Relaxed structures: P213 RhSi(110) on P63/mmc Ru(0001)

2 cells of RhSi(110) on 10 of Ru(0001), with [001] along [1-100]; the film is strained by +2.0% and −0.1% in the plane and −0.5% along its normal. The learned potential PET-MAD placed the film on the substrate, for up to three pairs of terminations. DFT then relaxed up to 6 Å on each side of the interface, with the rest of the substrate held and the rest of the film rigid, and the same atoms of each slab alone.

The interface (32 Rh, 60 Ru and 32 Si atoms), relaxed in r2SCAN+rVV10:
124
Lattice="0 4.6751 0 -13.4958 0 0 0 0 38.4" pbc="T T F"
Ru -10.796 1.557 6.909
Ru -8.097 1.557 6.909
Ru -5.397 1.557 6.909
Ru -2.698 1.557 6.909
Ru 0.001 1.557 6.909
Ru -12.145 3.895 6.909
Ru -9.446 3.895 6.909
Ru -6.747 3.895 6.909
Ru -4.048 3.895 6.909
Ru -1.349 3.895 6.909
Ru -12.146 0.779 8.961
Ru -9.447 0.779 8.961
Ru -6.748 0.779 8.961
Ru -4.049 0.779 8.961
Ru -1.349 0.779 8.961
Ru -10.796 3.117 8.961
Ru -8.097 3.117 8.961
Ru -5.398 3.117 8.961
Ru -2.699 3.117 8.961
Ru 0 3.117 8.961
Ru -10.797 1.557 11.113
Ru -8.098 1.557 11.113
Ru -5.399 1.557 11.113
Ru -2.7 1.557 11.113
Ru -0.001 1.557 11.113
Ru -12.147 3.895 11.113
Ru -9.448 3.895 11.113
Ru -6.749 3.895 11.113
Ru -4.049 3.895 11.113
Ru -1.35 3.895 11.113
Ru -12.143 0.784 13.259
Ru -9.433 0.77 13.251
Ru -6.759 0.784 13.28
Ru -4.044 0.772 13.264
Ru -1.367 0.776 13.255
Ru -10.781 3.121 13.269
Ru -8.101 3.123 13.274
Ru -5.399 3.124 13.279
Ru -2.701 3.107 13.272
Ru -0.013 3.113 13.261
Ru -10.757 1.543 15.347
Ru -12.162 3.865 15.336
Ru -5.378 1.537 15.358
Ru -2.702 1.53 15.418
Ru -0.037 1.532 15.354
Ru -8.133 1.582 15.417
Ru -9.427 3.912 15.432
Ru -6.767 3.9 15.404
Ru -4.013 3.905 15.407
Ru -1.354 3.901 15.38
Ru -12.14 0.823 17.339
Ru -6.739 0.885 17.408
Ru -0.03 3.044 17.425
Ru -10.867 3.075 17.417
Ru -5.357 3.107 17.393
Ru -1.365 0.745 17.51
Ru -9.462 0.803 17.515
Ru -2.622 3.039 17.508
Ru -4.055 0.796 17.574
Ru -8.111 3.112 17.598
Si -6.282 4.264 19.257
Si -12.862 4.42 19.255
Si -9.957 3.515 19.515
Si -3.599 3.569 19.568
Rh -5.579 1.939 19.749
Rh -12.151 2.122 19.722
Rh -2.885 1.131 20.175
Rh -9.565 1.049 20.34
Rh -1.19 3.518 20.48
Rh -7.897 3.418 20.666
Si -0.599 1.226 21.07
Si -7.328 1.123 21.259
Rh -5.153 4.347 21.352
Rh -11.97 4.418 21.384
Si -11.235 2.026 21.905
Si -4.454 1.978 21.889
Si -2.78 4.383 22.224
Si -9.6 4.359 22.309
Rh -2.143 2.069 22.836
Rh -8.933 2.065 22.92
Si -0.098 3.51 22.896
Si -6.822 3.478 22.952
Rh -6.207 1.12 23.559
Rh -12.965 1.151 23.567
Rh -11.275 3.483 23.94
Rh -4.505 3.457 23.911
Si -10.651 1.163 24.53
Si -3.903 1.163 24.53
Rh -8.559 4.398 24.538
Rh -1.811 4.398 24.538
Si -7.896 2.035 25.136
Si -1.149 2.035 25.136
Si -12.974 4.371 25.579
Si -6.226 4.371 25.579
Rh -12.306 2.055 26.177
Rh -5.558 2.055 26.177
Si -10.208 3.509 26.186
Si -3.46 3.509 26.186
Rh -9.603 1.137 26.791
Rh -2.855 1.137 26.791
Rh -7.905 3.474 27.142
Rh -1.157 3.474 27.142
Si -7.257 1.146 27.803
Si -0.509 1.146 27.803
Rh -11.96 4.409 27.798
Rh -5.213 4.409 27.798
Si -11.29 2.01 28.403
Si -4.542 2.01 28.403
Si -9.556 4.338 28.832
Si -2.808 4.338 28.832
Rh -8.84 2.043 29.341
Rh -2.092 2.043 29.341
Si -6.755 3.506 29.651
Si -0.007 3.506 29.651
Rh -12.95 1.125 30.164
Rh -6.202 1.125 30.164
Rh -11.187 3.371 30.336
Rh -4.439 3.371 30.336
Si -10.649 1.069 30.915
Si -3.901 1.069 30.915
Rh -8.593 4.437 31.025
Rh -1.846 4.437 31.025
Si -7.962 2.078 31.542
Si -1.214 2.078 31.542

The strained slab of P213 RhSi(110) alone (32 Rh and 32 Si atoms), relaxed in r2SCAN+rVV10:
64
Lattice="0 4.6751 0 -13.4958 0 0 0 0 25.6" pbc="T T F"
Si -12.862 4.416 6.607
Si -6.114 4.417 6.607
Rh -12.255 2.086 7.136
Rh -5.508 2.086 7.136
Si -10.178 3.42 7.171
Si -3.43 3.42 7.171
Rh -9.665 1.043 7.816
Rh -2.917 1.043 7.816
Rh -7.891 3.475 7.989
Rh -1.143 3.475 7.989
Si -7.352 1.182 8.503
Si -0.604 1.182 8.503
Rh -11.993 4.391 8.816
Rh -5.245 4.391 8.816
Si -11.274 2.022 9.313
Si -4.526 2.022 9.313
Si -9.559 4.356 9.74
Si -2.812 4.356 9.74
Rh -8.886 2.087 10.35
Rh -2.138 2.087 10.35
Si -6.839 3.493 10.352
Si -0.091 3.493 10.352
Rh -12.942 1.142 11.007
Rh -6.194 1.142 11.007
Rh -11.249 3.482 11.367
Rh -4.502 3.482 11.367
Si -10.64 1.178 11.973
Si -3.893 1.178 11.973
Rh -8.549 4.413 11.98
Rh -1.801 4.413 11.98
Si -7.886 2.049 12.579
Si -1.138 2.049 12.579
Si -12.964 4.386 13.022
Si -6.216 4.386 13.022
Rh -12.295 2.07 13.62
Rh -5.547 2.07 13.62
Si -10.197 3.523 13.629
Si -3.449 3.523 13.629
Rh -9.593 1.152 14.234
Rh -2.845 1.152 14.234
Rh -7.894 3.488 14.585
Rh -1.146 3.488 14.585
Si -7.246 1.16 15.246
Si -0.498 1.16 15.246
Rh -11.95 4.423 15.241
Rh -5.202 4.423 15.241
Si -11.28 2.025 15.846
Si -4.532 2.025 15.846
Si -9.546 4.352 16.275
Si -2.798 4.352 16.275
Rh -8.829 2.058 16.785
Rh -2.081 2.058 16.785
Si -13.492 3.52 17.094
Si -6.745 3.52 17.094
Rh -12.94 1.139 17.607
Rh -6.192 1.139 17.607
Rh -11.177 3.385 17.779
Rh -4.429 3.385 17.779
Si -10.639 1.083 18.358
Si -3.891 1.083 18.358
Rh -8.583 4.451 18.468
Rh -1.835 4.451 18.468
Si -7.952 2.092 18.985
Si -1.204 2.092 18.985
